Relaxed crystal structures

Mn2Be (I4/mcm), relaxed in PBEsol:
{"group": "I4/mcm", "cell": {"a": 5.146, "c": 4.17}, "sites": [["Mn", "8h", 0.1546, 0.6546, 0], ["Be", "4a", 0, 0, 0.25]]}
